Relaxed structures: P63/mmc Sr(10-10) on Fm-3m Cu(110)

3 cells of Sr(10-10) on 10 of Cu(110), with [0001] along [001]; the film is strained by +0.5% and −1.6% in the plane and +0.6% along its normal. The learned potential PET-MAD placed the film on the substrate, for up to three pairs of terminations. DFT then relaxed up to 6 Å on each side of the interface, with the rest of the substrate held and the rest of the film rigid, and the same atoms of each slab alone.

The interface (Cu100Sr24), relaxed in r2SCAN+rVV10:
124
Lattice="0 7.1388 0 -12.6197 0 0 0 0 38.4" pbc="T T F"
Cu -11.354 1.783 6.713
Cu -8.83 1.783 6.713
Cu -6.306 1.783 6.713
Cu -3.782 1.783 6.713
Cu -1.258 1.783 6.713
Cu -11.354 5.352 6.713
Cu -8.83 5.352 6.713
Cu -6.306 5.352 6.713
Cu -3.782 5.352 6.713
Cu -1.258 5.352 6.713
Cu -12.616 3.568 7.849
Cu -10.092 3.568 7.849
Cu -7.568 3.568 7.849
Cu -5.044 3.568 7.849
Cu -2.52 3.568 7.849
Cu -12.616 7.137 7.849
Cu -10.092 7.137 7.849
Cu -7.568 7.137 7.849
Cu -5.044 7.137 7.849
Cu -2.52 7.137 7.849
Cu -11.353 1.785 9.146
Cu -8.829 1.785 9.146
Cu -6.305 1.785 9.146
Cu -3.781 1.785 9.146
Cu -1.257 1.785 9.146
Cu -11.353 5.354 9.146
Cu -8.829 5.354 9.146
Cu -6.305 5.354 9.146
Cu -3.781 5.354 9.146
Cu -1.257 5.354 9.146
Cu -12.618 0 10.381
Cu -10.094 0 10.381
Cu -7.57 0 10.381
Cu -5.046 0 10.381
Cu -2.523 0 10.381
Cu -12.618 3.569 10.381
Cu -10.094 3.569 10.381
Cu -7.57 3.569 10.381
Cu -5.046 3.569 10.381
Cu -2.523 3.569 10.381
Cu -11.358 1.785 11.619
Cu -8.834 1.785 11.619
Cu -6.31 1.785 11.619
Cu -3.786 1.785 11.619
Cu -1.262 1.785 11.619
Cu -11.358 5.354 11.619
Cu -8.834 5.354 11.619
Cu -6.31 5.354 11.619
Cu -3.786 5.354 11.619
Cu -1.262 5.354 11.619
Cu -10.098 0 12.885
Cu -7.573 0 12.884
Cu -5.049 0 12.883
Cu -2.524 0.001 12.884
Cu 0 0 12.885
Cu -10.098 3.57 12.882
Cu -7.573 3.57 12.883
Cu -5.049 3.57 12.88
Cu -2.524 3.569 12.882
Cu 0 3.57 12.882
Cu -8.837 1.785 14.142
Cu -1.262 1.785 14.143
Cu -11.36 5.355 14.142
Cu -6.311 5.355 14.144
Cu -3.788 5.355 14.143
Cu -11.359 1.785 14.166
Cu -6.312 1.785 14.151
Cu -3.787 1.785 14.154
Cu -8.836 5.355 14.159
Cu -1.263 5.355 14.159
Cu -7.58 0 15.403
Cu -10.102 3.589 15.397
Cu -7.579 3.571 15.399
Cu -5.049 3.594 15.394
Cu -2.521 3.572 15.397
Cu 0 3.587 15.397
Cu -10.102 7.12 15.402
Cu -5.049 7.115 15.399
Cu -2.521 7.138 15.402
Cu 0 7.122 15.402
Cu -8.885 1.784 16.64
Cu -1.225 1.784 16.642
Cu -11.359 1.782 16.739
Cu -6.254 1.784 16.677
Cu -3.841 1.783 16.687
Cu -11.363 5.357 16.703
Cu -6.362 5.357 16.704
Cu -3.741 5.357 16.701
Cu -8.811 5.356 16.784
Cu -1.286 5.356 16.789
Cu -0.018 0.013 17.869
Cu -7.573 0.193 17.868
Cu -2.528 0.173 17.865
Cu -7.572 3.379 17.859
Cu -2.529 3.398 17.856
Cu -10.085 3.572 17.858
Cu -0.016 3.557 17.857
Cu -5.053 3.683 17.862
Cu -5.053 7.026 17.875
Cu -10.083 7.137 17.871
Sr -11.401 5.34 19.939
Sr -7.195 5.343 19.874
Sr -2.991 5.342 19.886
Sr -5.095 1.806 20.127
Sr -9.281 1.811 20.205
Sr -0.899 1.811 20.208
Sr -5.093 5.823 23.334
Sr -9.292 5.816 23.359
Sr -0.89 5.817 23.362
Sr -11.402 2.259 24.331
Sr -7.195 2.259 24.331
Sr -2.989 2.259 24.331
Sr -11.402 5.828 26.815
Sr -7.195 5.828 26.815
Sr -2.989 5.828 26.815
Sr -9.296 2.261 28.075
Sr -5.089 2.261 28.075
Sr -0.883 2.261 28.075
Sr -9.297 5.825 30.519
Sr -5.091 5.825 30.519
Sr -0.884 5.825 30.519
Sr -11.399 2.256 31.73
Sr -7.193 2.256 31.73
Sr -2.986 2.256 31.73

The strained slab of P63/mmc Sr(10-10) alone (Sr24), relaxed in r2SCAN+rVV10:
24
Lattice="0 7.1388 0 -12.6197 0 0 0 0 25.6" pbc="T T F"
Sr -11.399 5.845 6.65
Sr -7.192 5.845 6.65
Sr -2.986 5.845 6.65
Sr -9.295 2.276 7.856
Sr -5.088 2.276 7.856
Sr -0.881 2.276 7.856
Sr -9.301 5.846 10.282
Sr -5.095 5.846 10.282
Sr -0.888 5.846 10.282
Sr -11.4 2.278 11.551
Sr -7.194 2.278 11.551
Sr -2.987 2.278 11.551
Sr -11.4 5.847 14.034
Sr -7.194 5.847 14.034
Sr -2.987 5.847 14.034
Sr -9.295 2.28 15.295
Sr -5.088 2.28 15.295
Sr -0.882 2.28 15.295
Sr -9.296 5.844 17.739
Sr -5.09 5.844 17.739
Sr -0.883 5.844 17.739
Sr -11.398 2.275 18.95
Sr -7.192 2.275 18.95
Sr -2.985 2.275 18.95
